Relaxed point defects in SeP2S3Br2Zn8 (P1)

Each is one defect in a periodic cell, named by the atoms that it adds and removes. Nearby atoms may have rearranged, and its site needn't be the most stable one. Unless it was free, the lattice is the bulk crystal's, which may come from another functional.

P in place of one Zn atom (Br8P9S12Se4Zn31, charge +1), loosely relaxed in r2SCAN:
64
Lattice="7.922 6.7919 -6.461 7.9232 -6.7879 6.4666 7.9186 -6.8001 -6.4738" pbc="T T T"
Zn 16.083 -0.999 -10.508
Br 13.854 -2.33 -9.7
S 17.888 -2.259 -9.705
Zn 15.565 -5.677 -7.472
Zn 12.076 -5.82 -7.402
Zn 10.063 -2.073 -7.37
Zn 17.952 -1.912 -7.42
Zn 12.053 0.943 -7.403
Zn 10.025 4.797 -7.428
Zn 13.757 -2.294 -6.982
S 13.804 -4.546 -6.456
Br 17.9 -4.42 -6.499
P 11.895 -1.117 -6.454
Br 9.893 2.273 -6.466
Br 9.907 -4.579 -6.401
Se 7.976 -1.257 -6.431
Se 15.866 -1.171 -6.448
Zn 11.723 -7.87 -4.202
Zn 19.598 -7.778 -4.19
Zn 11.652 -0.972 -4.191
Zn 16.146 -7.736 -4.078
Zn 6.019 -4.83 -4.145
Zn 14.015 -4.803 -4.148
Zn 5.953 1.944 -4.125
Zn 8.161 -1.004 -3.99
Zn 16.126 -0.956 -4.029
Zn 17.859 -4.496 -3.804
Zn 9.859 -4.549 -3.661
Zn 9.861 2.259 -3.728
P 15.938 -5.62 -3.268
S 19.837 -5.631 -3.264
Br 5.898 -2.265 -3.262
S 17.952 -2.21 -3.302
P 7.913 1.154 -3.269
Br 13.885 -9.101 -3.246
S 17.871 -9.025 -3.206
P 7.93 -5.679 -3.216
S 9.963 -2.277 -3.207
Br 13.843 -2.33 -3.219
S 11.87 1.158 -3.229
S 12.015 -5.739 -3.098
Zn 15.776 -5.874 -1.021
Zn 15.537 -12.616 -0.917
Zn 7.601 -5.721 -0.949
Zn 9.962 -2.012 -0.887
Zn 12.108 0.9 -0.911
P 12.01 -5.704 -0.849
Zn 13.845 -9.127 -0.639
Zn 13.7 -2.387 -0.579
Zn 5.815 -2.29 -0.499
P 12.018 -7.776 -0.127
S 13.873 -4.761 -0.12
S 13.797 -11.351 0.001
S 5.811 -4.554 -0.003
Se 15.812 -1.292 0.014
P 11.871 -1.176 0.014
P 3.948 -1.088 -0.003
Se 7.884 -1.078 -0.015
Br 9.354 -4.27 0.229
Zn 11.706 -7.661 2.216
Zn 5.981 -4.891 2.3
Zn 9.741 -4.477 2.763
S 11.836 -5.556 3.197
P 7.876 -5.677 3.305

P in place of one Zn atom (Br8P9S12Se4Zn31, charge +2, atomic moments summing to 0.6 μB), loosely relaxed in r2SCAN:
64
Lattice="7.922 6.7919 -6.461 7.9232 -6.7879 6.4666 7.9186 -6.8001 -6.4738" pbc="T T T"
Zn 16.062 -1.007 -10.317
S 17.891 -2.252 -9.688
Br 13.843 -2.285 -9.631
Zn 9.975 -2.009 -7.418
Zn 17.996 -1.98 -7.378
Zn 12.143 0.936 -7.42
Zn 10.038 4.675 -7.421
Zn 13.738 -2.33 -6.868
S 13.843 -4.608 -6.501
Br 17.919 -4.604 -6.479
Br 9.842 -4.544 -6.47
Se 15.871 -1.206 -6.497
P 11.851 -1.123 -6.507
Br 9.901 2.264 -6.456
Zn 11.672 -7.743 -4.196
Zn 5.985 -4.812 -4.153
Zn 13.901 -4.809 -4.184
Zn 11.615 -0.934 -4.248
Zn 19.676 -7.808 -4.064
Zn 16.115 -0.968 -4.084
Zn 16.08 -7.724 -4.033
Zn 8.135 -0.981 -4.016
Zn 5.957 2.028 -3.964
Zn 9.848 -4.503 -3.771
Zn 17.764 -4.526 -3.788
Zn 9.856 2.28 -3.712
Br 13.821 -2.249 -3.481
S 17.869 -9.03 -3.274
P 7.919 -5.625 -3.262
S 11.876 -5.585 -3.275
S 19.805 -5.623 -3.285
S 17.874 -2.254 -3.255
Br 13.841 -9.077 -3.238
P 15.82 -5.6 -3.243
Br 5.919 -2.288 -3.208
S 9.95 -2.235 -3.235
P 7.927 1.155 -3.248
S 11.877 1.163 -3.239
Zn 15.577 -12.471 -1.004
Zn 7.663 -5.763 -0.989
Zn 12.014 -5.808 -0.979
Zn 15.696 -5.718 -0.979
Zn 7.707 1.022 -0.974
Zn 10.041 -2.119 -0.931
Zn 4.162 0.947 -0.914
Zn 12.159 0.942 -0.945
Zn 13.738 -9.084 -0.577
Zn 5.81 -2.295 -0.507
P 13.763 -2.319 -0.532
S 13.823 -11.349 -0.009
Se 15.819 -7.944 0.012
P 11.929 -7.844 0.022
S 5.914 -4.566 -0.016
Br 9.913 -4.529 -0.001
Se 7.981 -1.198 0.013
P 12.008 -1.218 0.048
P 3.91 -1.114 0.007
S 13.798 -4.352 0.065
Se 15.697 -1.269 0.075
Zn 11.692 -7.748 2.294
Zn 5.983 -4.836 2.305
Zn 9.823 -4.51 2.766
P 7.91 -5.665 3.217
S 11.852 -5.596 3.236

Zn in place of one Br atom (Br7P8S12Se4Zn33, charge -1), relaxed in r2SCAN:
64
Lattice="7.922 6.7919 -6.461 7.9232 -6.7879 6.4666 7.9186 -6.8001 -6.4738" pbc="T T T"
Zn 15.982 -0.99 -10.438
Br 13.821 -2.337 -9.685
S 17.862 -2.227 -9.745
Zn 10.812 -2.845 -7.61
Zn 11.959 -5.314 -7.538
Zn 17.99 -2.02 -7.433
Zn 12.075 0.937 -7.37
Zn 10.02 4.893 -7.381
Zn 13.888 -2.24 -6.778
S 13.953 -4.528 -6.464
Br 17.831 -4.515 -6.476
Se 8.115 -1.379 -6.534
P 11.918 -1.156 -6.481
Br 9.935 2.314 -6.485
Se 15.961 -1.106 -6.363
Se 7.87 5.557 -6.406
Zn 9.863 -4.751 -6.338
Zn 19.58 -7.777 -4.251
Zn 11.559 -7.622 -4.289
Zn 8.188 -0.964 -4.157
Zn 11.611 -1.023 -4.217
Zn 6.034 1.946 -4.233
Zn 5.913 -4.868 -4.131
Zn 13.863 -4.877 -4.15
Zn 16.096 -7.791 -4.029
Zn 9.586 -4.581 -3.907
Zn 16.127 -0.907 -3.926
Zn 9.863 2.283 -3.789
Zn 17.725 -4.531 -3.707
Br 13.808 -9.054 -3.256
S 17.911 -9.072 -3.302
S 11.788 -5.535 -3.264
S 9.896 -2.303 -3.261
P 7.945 1.136 -3.276
S 11.877 1.149 -3.274
P 15.806 -5.674 -3.238
S 19.737 -5.646 -3.235
Br 5.89 -2.294 -3.2
Br 13.868 -2.28 -3.225
S 17.89 -2.25 -3.22
P 7.764 -5.697 -3.105
Zn 15.624 -5.953 -0.975
Zn 12.105 -5.86 -0.973
Zn 9.989 -2.048 -0.962
Zn 12.074 0.929 -0.952
Zn 7.714 1.031 -1
Zn 7.557 -5.681 -0.852
Zn 15.563 -12.528 -0.795
Zn 13.724 -2.365 -0.559
Zn 13.852 -9.061 -0.46
Zn 5.69 -2.123 -0.491
S 13.883 -4.626 -0.08
P 3.878 -0.744 -0.094
S 13.737 -11.36 0.026
P 11.927 -7.931 -0.042
Br 9.874 -4.532 -0.02
Se 7.907 -1.198 0.004
P 11.869 -1.148 -0.045
S 5.788 -4.445 0.063
Zn 11.706 -7.809 2.229
Zn 6.014 -4.77 2.388
Zn 9.899 -4.537 2.692
S 11.939 -5.644 3.057
P 7.951 -5.582 3.374

Zn in place of one Br atom (Br7P8S12Se4Zn33, charge -3), relaxed in r2SCAN:
64
Lattice="7.922 6.7919 -6.461 7.9232 -6.7879 6.4666 7.9186 -6.8001 -6.4738" pbc="T T T"
Zn 16.043 -0.9 -10.52
S 17.866 -2.22 -9.778
Br 13.829 -2.298 -9.676
Zn 18.004 -2.031 -7.471
Zn 12.102 0.962 -7.453
Zn 15.685 -5.772 -7.444
Zn 12.016 -5.271 -7.364
Zn 10.922 -2.86 -7.445
Zn 9.964 5.027 -7.385
Zn 13.899 -2.229 -6.805
Zn 9.742 -4.79 -6.496
Br 17.845 -4.512 -6.452
Se 8.086 -1.37 -6.491
P 11.972 -1.076 -6.452
Se 15.977 -1.09 -6.502
Br 9.941 2.32 -6.483
S 14.052 -4.501 -6.403
Zn 19.512 -7.85 -4.232
Zn 11.627 -7.622 -4.246
Zn 5.99 -4.905 -4.225
Zn 9.816 -4.501 -4.166
Zn 11.58 -0.993 -4.201
Zn 13.894 -4.854 -4.089
Zn 8.178 -0.95 -4.118
Zn 16.117 -0.937 -4.071
Zn 5.943 1.937 -4.141
Zn 16.113 -7.808 -3.965
Zn 9.805 2.296 -3.796
Zn 17.748 -4.526 -3.68
Br 13.788 -9.058 -3.278
S 19.777 -5.648 -3.304
P 7.904 1.153 -3.251
S 11.805 1.181 -3.282
S 17.873 -9.084 -3.208
P 15.835 -5.672 -3.194
P 7.914 -5.582 -3.226
S 11.871 -5.569 -3.191
Br 5.892 -2.271 -3.218
S 9.9 -2.258 -3.233
Br 13.807 -2.327 -3.213
S 17.865 -2.228 -3.22
Zn 15.686 -12.478 -0.989
Zn 7.665 -5.605 -0.974
Zn 12.131 0.9 -0.973
Zn 15.613 -5.951 -0.931
Zn 12.062 -5.854 -0.912
Zn 9.98 -2.101 -0.938
Zn 13.689 -2.41 -0.523
Zn 5.683 -2.058 -0.548
Zn 13.831 -9.08 -0.433
S 13.764 -11.376 -0.052
Br 9.885 -4.519 -0.055
S 5.803 -4.391 -0.11
P 3.872 -0.721 -0.053
P 11.909 -7.943 -0.015
S 13.863 -4.661 -0.004
Se 7.907 -1.19 0.039
P 11.847 -1.157 -0.032
Se 15.725 -1.24 0.02
Zn 5.876 -4.84 2.164
Zn 11.681 -7.743 2.251
P 7.703 -5.688 3.157
S 11.893 -5.658 3.18
Zn 9.696 -4.647 3.797

Zn in place of one Br atom (Br7P8S12Se4Zn33, charge -2, atomic moments summing to 0.5 μB), relaxed in r2SCAN:
64
Lattice="7.922 6.7919 -6.461 7.9232 -6.7879 6.4666 7.9186 -6.8001 -6.4738" pbc="T T T"
Zn 16.012 -0.941 -10.497
S 17.863 -2.22 -9.763
Br 13.832 -2.323 -9.686
Zn 10.84 -2.903 -7.555
Zn 11.906 -5.277 -7.471
Zn 17.983 -2.025 -7.453
Zn 12.071 0.936 -7.399
Zn 9.979 4.943 -7.364
Zn 13.865 -2.255 -6.785
Br 17.824 -4.522 -6.467
Se 8.091 -1.386 -6.504
P 11.908 -1.141 -6.482
Br 9.934 2.319 -6.476
S 13.971 -4.535 -6.439
Se 15.948 -1.118 -6.421
Zn 9.767 -4.765 -6.32
Zn 11.569 -7.602 -4.282
Zn 19.566 -7.787 -4.231
Zn 5.974 -4.885 -4.184
Zn 11.598 -1.009 -4.219
Zn 6.007 1.932 -4.187
Zn 13.894 -4.881 -4.129
Zn 8.192 -0.953 -4.133
Zn 16.1 -7.806 -3.998
Zn 9.732 -4.531 -3.952
Zn 16.101 -0.937 -3.983
Zn 9.852 2.29 -3.79
Zn 17.74 -4.533 -3.7
Br 13.81 -9.062 -3.259
S 17.907 -9.088 -3.272
S 19.772 -5.635 -3.263
P 7.94 1.145 -3.256
S 11.862 1.159 -3.278
P 15.832 -5.682 -3.21
S 11.862 -5.563 -3.193
Br 5.882 -2.278 -3.208
S 9.905 -2.257 -3.214
Br 13.847 -2.3 -3.218
S 17.866 -2.251 -3.208
P 7.851 -5.642 -3.147
Zn 12.114 0.907 -0.962
Zn 7.722 1.029 -0.979
Zn 15.703 -12.438 -0.873
Zn 15.644 -5.957 -0.944
Zn 12.152 -5.902 -0.933
Zn 7.556 -5.681 -0.906
Zn 9.971 -2.035 -0.929
Zn 13.708 -2.388 -0.531
Zn 5.668 -2.107 -0.524
Zn 13.831 -9.09 -0.437
P 3.867 -0.734 -0.088
S 13.752 -11.381 -0.018
P 11.907 -7.96 -0.012
S 13.899 -4.647 -0.038
Br 9.876 -4.534 -0.028
S 5.775 -4.431 -0.005
Se 7.886 -1.199 0.031
P 11.859 -1.153 -0.026
Se 15.746 -1.223 0.025
Zn 11.68 -7.798 2.255
Zn 5.978 -4.8 2.299
Zn 9.837 -4.556 2.699
S 11.904 -5.643 3.086
P 7.876 -5.623 3.265

Zn in place of one S atom (Br8P8S11Se4Zn33, charge +4), relaxed in r2SCAN:
64
Lattice="7.922 6.7919 -6.461 7.9232 -6.7879 6.4666 7.9186 -6.8001 -6.4738" pbc="T T T"
Zn 16.181 -0.948 -10.544
Br 13.825 -2.291 -9.709
S 17.923 -2.235 -9.741
S 11.908 1.161 -9.695
Zn 10.058 -1.493 -7.865
Zn 18.001 -2.043 -7.459
Zn 12.025 1.018 -7.366
Zn 10.078 4.772 -7.361
Zn 13.806 -1.885 -7.287
Br 17.876 -4.586 -6.453
Se 7.988 -1.278 -6.466
Br 9.947 2.259 -6.451
Se 7.975 5.549 -6.453
Br 9.984 -4.767 -6.395
Se 15.905 -1.322 -6.425
P 11.85 -1.159 -6.426
Zn 10.047 -2.511 -5.561
Zn 19.635 -7.67 -4.332
Zn 11.755 -7.777 -4.154
Zn 15.979 -7.773 -4.088
Zn 6.016 -4.85 -4.146
Zn 11.792 -0.867 -4.056
Zn 6.012 1.961 -4.115
Zn 16.151 -0.968 -4.002
Zn 8.086 -0.939 -3.944
Zn 9.908 2.321 -3.778
Zn 17.843 -4.49 -3.747
S 17.884 -8.995 -3.469
Zn 13.928 -4.742 -3.496
Zn 9.846 -4.636 -3.433
Br 5.97 -2.29 -3.251
S 9.982 -2.255 -3.251
Br 13.841 -2.258 -3.259
Br 13.893 -9.091 -3.231
P 7.889 -5.696 -3.176
P 15.941 -5.661 -3.238
S 11.896 -5.646 -3.167
S 17.914 -2.247 -3.21
P 7.973 1.219 -3.247
S 11.92 1.254 -3.249
Zn 3.921 0.597 -1.222
Zn 8.235 0.744 -1.085
Zn 7.694 -5.857 -0.919
Zn 15.728 -5.722 -0.945
Zn 12.157 0.956 -0.947
Zn 12.165 -5.921 -0.844
Zn 5.817 -2.444 -0.65
Zn 10.066 -2.174 -0.676
Zn 13.75 -9.217 -0.577
Zn 13.821 -2.372 -0.44
P 11.967 -1.137 -0.094
S 13.877 -11.422 0.009
P 11.932 -8 -0.013
S 5.92 -4.658 -0.014
Br 9.935 -4.61 0.009
S 13.913 -4.631 0.021
Se 7.908 -1.323 -0.016
P 4.065 -1.189 0.056
Zn 11.675 -7.812 2.223
Zn 6.036 -4.821 2.298
Zn 9.821 -4.519 2.731
S 11.876 -5.602 3.11
P 7.93 -5.651 3.239
Zn 7.644 -5.838 5.484

Zn in place of one S atom (Br8P8S11Se4Zn33, charge -2), relaxed in r2SCAN:
64
Lattice="7.922 6.7919 -6.461 7.9232 -6.7879 6.4666 7.9186 -6.8001 -6.4738" pbc="T T T"
Zn 16.363 -0.512 -10.556
Br 13.782 -2.228 -9.682
S 17.803 -2.108 -9.66
S 11.911 1.136 -9.695
Zn 9.924 -1.964 -7.568
Zn 9.971 4.798 -7.356
Zn 12.016 -5.819 -7.333
Zn 17.865 -1.945 -7.336
Zn 12.029 0.971 -7.327
Zn 13.598 -2.327 -7.008
Br 9.833 -4.541 -6.679
S 13.814 -4.576 -6.462
Br 17.781 -4.479 -6.451
Se 15.721 -1.176 -6.488
P 11.748 -1.121 -6.476
Br 9.879 2.319 -6.448
Se 7.905 5.658 -6.374
Zn 10.65 -2.065 -4.695
Zn 19.561 -7.777 -4.251
Zn 11.709 -7.824 -4.164
Zn 14.1 -4.812 -4.167
Zn 16.038 -7.741 -4.076
Zn 5.991 -4.829 -4.104
Zn 5.968 2.046 -4.074
Zn 15.983 -0.983 -4.047
Zn 8.347 -0.932 -4.046
Zn 17.887 -4.477 -3.766
Zn 9.826 2.366 -3.626
S 17.813 -9.074 -3.362
Br 13.854 -9.108 -3.208
P 15.997 -5.62 -3.248
P 8.046 -5.248 -3.194
Zn 11.214 -3.844 -3.173
Br 5.704 -2.259 -3.154
S 17.794 -2.215 -3.204
S 3.945 1.192 -3.199
P 7.902 1.19 -3.245
S 11.786 1.269 -3.243
S 12.275 -5.848 -3.064
Zn 8.999 -3.06 -3.139
Br 13.945 -2.351 -3.142
Zn 10.069 -2.295 -1.133
Zn 7.658 -5.696 -0.98
Zn 15.584 -5.681 -1.013
Zn 12.066 0.946 -1.005
Zn 7.64 0.975 -0.989
Zn 12.237 -5.939 -0.742
Zn 13.714 -9.154 -0.489
Zn 5.804 -2.277 -0.5
Zn 13.691 -2.242 -0.466
Se 15.755 -7.909 -0.089
P 11.768 -1.114 -0.058
S 13.805 -11.407 0.023
S 5.863 -4.554 0.008
Se 7.921 -1.215 0.017
P 3.921 -1.107 0.039
P 11.85 -7.994 0.1
S 13.867 -4.506 0.06
Br 9.932 -4.786 0.197
Zn 5.858 -4.865 2.338
Zn 11.626 -7.748 2.359
Zn 9.791 -4.583 2.742
P 7.824 -5.656 3.206
Zn 7.655 -5.739 5.467

Zn in place of one S atom (Br8P8S11Se4Zn33, charge -4), loosely relaxed in r2SCAN:
64
Lattice="7.922 6.7919 -6.461 7.9232 -6.7879 6.4666 7.9186 -6.8001 -6.4738" pbc="T T T"
Zn 16.105 -0.867 -10.488
Br 13.812 -2.306 -9.658
S 17.816 -2.219 -9.667
Zn 9.998 -1.964 -7.392
Zn 12.14 0.926 -7.427
Zn 11.984 -5.836 -7.342
Zn 17.917 -2.022 -7.345
Zn 9.973 4.745 -7.333
Zn 13.657 -2.313 -6.934
Br 9.86 -4.555 -6.607
S 13.776 -4.593 -6.441
Br 17.783 -4.499 -6.447
Se 15.806 -1.231 -6.411
Se 7.906 -1.139 -6.414
P 11.851 -1.062 -6.399
Br 9.858 2.292 -6.429
Se 7.882 5.615 -6.41
Zn 19.547 -7.771 -4.312
Zn 11.652 -7.775 -4.154
Zn 16.082 -7.767 -4.094
Zn 5.881 -4.934 -4.112
Zn 13.934 -4.942 -4.132
Zn 11.132 -0.948 -4.119
Zn 5.967 1.971 -4.119
Zn 16.038 -0.953 -3.99
Zn 17.732 -4.458 -3.772
Zn 8.686 -1.039 -3.837
Zn 11.15 -3.427 -3.622
Zn 9.779 2.249 -3.591
Zn 8.733 -3.433 -3.355
S 19.686 -5.633 -3.266
Br 13.886 -9.072 -3.188
S 17.862 -9.054 -3.249
P 15.885 -5.662 -3.236
P 7.829 -5.607 -3.164
S 17.826 -2.206 -3.192
P 7.847 1.094 -3.223
S 11.895 1.359 -3.217
S 12.001 -5.757 -3.141
Br 5.617 -2.368 -3.119
Br 14.093 -2.371 -3.128
Zn 10.177 -1.911 -1.887
Zn 15.626 -12.515 -0.965
Zn 15.546 -5.778 -0.983
Zn 7.58 0.948 -0.965
Zn 12.177 0.895 -0.958
Zn 7.647 -5.771 -0.911
Zn 12.1 -5.883 -0.84
Zn 13.792 -9.09 -0.457
Zn 13.648 -2.25 -0.499
Zn 5.832 -2.234 -0.47
P 11.708 -1.156 -0.111
S 13.835 -11.374 0.031
S 5.889 -4.527 0.012
S 13.81 -4.536 0.023
Se 7.963 -1.236 -0.002
P 11.876 -7.962 0.06
Br 9.885 -4.709 0.123
P 3.909 -1.125 0.054
Zn 11.656 -7.767 2.324
Zn 5.956 -4.774 2.319
Zn 9.816 -4.534 2.688
P 7.871 -5.618 3.235
S 11.853 -5.613 3.251

Zn in place of one S atom (Br8P8S11Se4Zn33, charge +3, atomic moments summing to 0.5 μB), relaxed in r2SCAN:
64
Lattice="7.922 6.7919 -6.461 7.9232 -6.7879 6.4666 7.9186 -6.8001 -6.4738" pbc="T T T"
Zn 16.168 -0.956 -10.518
Br 13.85 -2.314 -9.713
S 17.921 -2.241 -9.717
S 11.93 1.13 -9.727
Zn 9.943 -0.747 -7.982
Zn 17.975 -2.021 -7.437
Zn 12.027 0.97 -7.39
Zn 13.78 -1.966 -7.267
Zn 10.077 4.777 -7.341
Br 9.98 -4.797 -6.382
Br 17.883 -4.584 -6.436
Se 7.869 -1.286 -6.365
Se 15.877 -1.308 -6.427
P 11.852 -1.183 -6.417
Br 9.96 2.321 -6.4
Se 7.969 5.553 -6.436
Zn 9.972 -2.442 -5.908
Zn 19.56 -7.748 -4.324
Zn 16.067 -7.852 -4.084
Zn 11.752 -7.772 -4.133
Zn 6.035 -4.861 -4.146
Zn 11.805 -0.882 -4.097
Zn 6.028 1.95 -4.118
Zn 16.145 -0.993 -3.996
Zn 8.076 -0.945 -3.913
Zn 9.911 2.306 -3.751
Zn 17.859 -4.514 -3.736
Zn 13.965 -4.788 -3.613
Zn 9.876 -4.618 -3.545
S 17.909 -9.02 -3.29
S 9.982 -2.265 -3.345
Br 13.895 -9.097 -3.222
P 7.922 -5.681 -3.178
P 15.972 -5.722 -3.241
S 11.917 -5.648 -3.156
Br 5.932 -2.304 -3.203
Br 13.877 -2.282 -3.212
S 17.914 -2.265 -3.191
P 7.973 1.212 -3.198
S 11.922 1.231 -3.225
Zn 3.965 0.602 -1.21
Zn 8.211 0.749 -1.03
Zn 7.714 -5.83 -0.919
Zn 15.76 -5.769 -0.94
Zn 10.072 -2.186 -0.871
Zn 12.164 0.91 -0.93
Zn 12.168 -5.908 -0.83
Zn 13.706 -9.232 -0.569
Zn 5.832 -2.452 -0.604
Zn 13.815 -2.378 -0.452
P 11.933 -1.179 -0.086
S 13.873 -11.435 0.009
P 11.91 -7.99 0.001
S 5.905 -4.675 -0.003
Br 9.945 -4.601 0.007
S 13.945 -4.639 0.02
Se 7.947 -1.354 -0.009
P 4.073 -1.185 0.075
Zn 11.678 -7.826 2.245
Zn 6.031 -4.836 2.314
Zn 9.83 -4.495 2.774
S 11.887 -5.611 3.119
P 7.942 -5.666 3.234
Zn 7.646 -5.844 5.478

Zn in place of one S atom (Br8P8S11Se4Zn33, charge -3, atomic moments summing to 0.5 μB), relaxed in r2SCAN:
64
Lattice="7.922 6.7919 -6.461 7.9232 -6.7879 6.4666 7.9186 -6.8001 -6.4738" pbc="T T T"
Zn 16.105 -0.86 -10.489
Br 13.777 -2.264 -9.684
S 17.82 -2.197 -9.662
Zn 9.992 -2.004 -7.42
Zn 12.11 0.916 -7.447
Zn 11.989 -5.83 -7.335
Zn 17.922 -2.019 -7.339
Zn 9.961 4.743 -7.335
Zn 13.656 -2.314 -6.912
Br 9.864 -4.541 -6.543
S 13.777 -4.589 -6.429
Br 17.79 -4.506 -6.439
Se 15.801 -1.224 -6.427
P 11.825 -1.077 -6.416
Br 9.863 2.283 -6.436
Se 7.871 5.612 -6.408
Se 7.943 -1.171 -6.345
Zn 19.455 -7.808 -4.385
Zn 11.653 -7.776 -4.171
Zn 16.057 -7.779 -4.095
Zn 13.978 -4.951 -4.126
Zn 5.86 -4.912 -4.115
Zn 11.171 -0.924 -4.144
Zn 5.951 2.006 -4.117
Zn 16.051 -0.965 -3.999
Zn 17.737 -4.477 -3.767
Zn 8.653 -0.983 -3.791
Zn 9.779 2.291 -3.609
Zn 11.199 -3.467 -3.528
S 17.835 -9.084 -3.268
S 19.684 -5.684 -3.299
S 11.889 1.362 -3.253
Br 13.877 -9.07 -3.168
S 12.022 -5.749 -3.155
P 15.899 -5.687 -3.197
P 7.815 -5.588 -3.18
S 17.834 -2.225 -3.195
S 3.936 1.17 -3.207
P 7.841 1.15 -3.214
Zn 8.751 -3.446 -3.142
Br 5.64 -2.378 -3.136
Br 14.092 -2.384 -3.149
Zn 10.205 -1.816 -1.967
Zn 15.631 -12.518 -0.955
Zn 12.166 0.929 -0.987
Zn 7.586 0.962 -0.954
Zn 7.635 -5.764 -0.919
Zn 15.576 -5.796 -0.937
Zn 12.102 -5.88 -0.841
Zn 13.659 -2.277 -0.539
Zn 5.824 -2.24 -0.476
Zn 13.804 -9.09 -0.423
P 11.709 -1.156 -0.201
S 13.832 -11.376 0.025
S 5.866 -4.538 -0.002
S 13.819 -4.548 0.023
Se 7.95 -1.227 -0.004
P 3.902 -1.125 0.039
P 11.885 -7.958 0.058
Br 9.887 -4.7 0.112
Zn 11.662 -7.769 2.325
Zn 5.971 -4.773 2.311
Zn 9.822 -4.568 2.676
P 7.875 -5.635 3.242

Zn in place of one Se atom (Br8P8S12Se3Zn33, charge -2), relaxed in r2SCAN:
64
Lattice="7.922 6.7919 -6.461 7.9232 -6.7879 6.4666 7.9186 -6.8001 -6.4738" pbc="T T T"
Zn 16.043 -0.946 -10.497
Br 13.864 -2.332 -9.665
S 17.803 -2.266 -9.706
S 11.899 1.176 -9.654
Zn 9.932 -1.261 -7.465
Zn 12.05 -5.796 -7.396
Zn 20.11 -5.817 -7.374
Zn 15.626 -5.721 -7.447
Zn 17.857 -2.057 -7.399
Zn 12.161 0.996 -7.295
Zn 9.987 4.76 -7.336
Zn 13.755 -2.33 -7.024
S 13.828 -4.576 -6.481
Br 17.799 -4.553 -6.429
Br 9.863 -4.482 -6.422
Se 15.813 -1.175 -6.432
P 11.956 -1.109 -6.439
Br 10.033 2.32 -6.426
Zn 7.966 -1.71 -6.076
Zn 16.218 -7.735 -4.258
Zn 11.607 -7.768 -4.183
Zn 19.639 -7.743 -4.164
Zn 13.859 -4.871 -4.156
Zn 5.978 -4.739 -4.183
Zn 11.718 -0.979 -4.174
Zn 6.038 1.786 -4.246
Zn 16.05 -0.97 -3.985
Zn 8.325 -1.108 -3.91
Zn 9.851 -4.51 -3.757
Zn 9.852 2.245 -3.8
Zn 17.742 -4.602 -3.579
Br 13.708 -9.15 -3.403
S 17.908 -9.013 -3.295
P 15.778 -5.724 -3.272
P 7.896 -5.604 -3.244
S 11.859 -5.65 -3.215
Br 13.885 -2.32 -3.209
S 17.795 -2.294 -3.187
P 7.967 1.077 -3.232
S 11.891 1.166 -3.217
Br 5.703 -2.335 -3.09
S 10.163 -2.313 -3.07
Zn 15.605 -7.096 -1.459
Zn 7.699 -5.731 -0.975
Zn 15.584 -12.484 -0.904
Zn 12.166 -5.878 -0.872
Zn 10.111 -2.049 -0.801
Zn 13.741 -8.724 -0.627
Zn 5.726 -2.297 -0.498
Zn 13.726 -2.445 -0.384
Se 7.913 -1.221 -0.122
S 13.816 -11.211 -0.029
S 13.929 -4.677 -0.045
S 5.978 -4.534 0.033
Br 9.883 -4.516 0.048
Se 15.806 -1.182 0.03
P 3.901 -1.049 0.022
P 11.716 -7.91 0.05
P 11.964 -1.075 0.053
Zn 11.581 -7.782 2.32
Zn 5.998 -4.82 2.357
Zn 9.855 -4.489 2.745
S 11.88 -5.615 3.219
P 7.932 -5.631 3.284

Zn in place of one Se atom (Br8P8S12Se3Zn33, charge -4), relaxed in r2SCAN:
64
Lattice="7.922 6.7919 -6.461 7.9232 -6.7879 6.4666 7.9186 -6.8001 -6.4738" pbc="T T T"
Zn 16.09 -0.929 -10.611
Br 13.886 -2.294 -9.661
S 17.829 -2.242 -9.686
S 11.891 1.193 -9.699
Zn 9.856 -1.551 -7.546
Zn 17.812 -2.044 -7.371
Zn 12.123 0.942 -7.365
Zn 12.184 -5.887 -7.333
Zn 9.95 4.795 -7.274
Zn 13.746 -2.348 -6.968
S 13.94 -4.607 -6.463
P 11.891 -1.153 -6.529
Br 17.729 -4.537 -6.445
Br 10.04 2.299 -6.436
Br 10.314 -4.666 -6.287
Zn 7.994 -2.199 -6.278
Se 15.782 -1.156 -6.344
Zn 19.662 -7.691 -4.256
Zn 5.998 -4.735 -4.283
Zn 8.19 -1.017 -4.311
Zn 11.647 -0.988 -4.265
Zn 11.666 -7.766 -4.191
Zn 16.182 -7.726 -4.181
Zn 6.03 1.86 -4.209
Zn 13.942 -4.894 -4.127
Zn 9.888 -4.493 -3.788
Zn 16.007 -0.863 -3.823
Zn 9.849 2.275 -3.812
Zn 17.711 -4.578 -3.584
Br 13.763 -9.113 -3.442
S 17.975 -8.998 -3.395
P 7.911 -5.599 -3.302
P 7.97 1.072 -3.286
S 11.897 1.162 -3.305
S 11.902 -5.647 -3.193
S 10.062 -2.258 -3.161
Br 13.865 -2.298 -3.246
S 17.758 -2.259 -3.151
S 3.981 1.192 -3.196
P 15.804 -5.738 -3.135
Br 5.677 -2.309 -3.098
Zn 15.599 -7.035 -1.159
Zn 15.592 -10.946 -1.109
Zn 7.701 -5.792 -1.04
Zn 12.176 0.883 -0.992
Zn 7.762 1.044 -1.021
Zn 12.143 -5.806 -0.863
Zn 10.082 -2.038 -0.899
Zn 5.795 -2.373 -0.527
Zn 13.674 -8.544 -0.398
Zn 13.832 -2.405 -0.361
Se 7.926 -1.214 -0.087
S 13.405 -11.136 -0.006
S 5.974 -4.611 -0.03
S 13.898 -4.639 -0.007
Br 9.83 -4.481 -0.004
P 3.976 -1.158 0.019
P 11.962 -1.146 -0.025
Se 15.809 -1.09 -0.032
P 11.592 -7.777 0.102
Zn 6.038 -4.797 2.296
Zn 11.536 -7.741 2.369
Zn 9.863 -4.483 2.728
P 7.919 -5.484 3.4
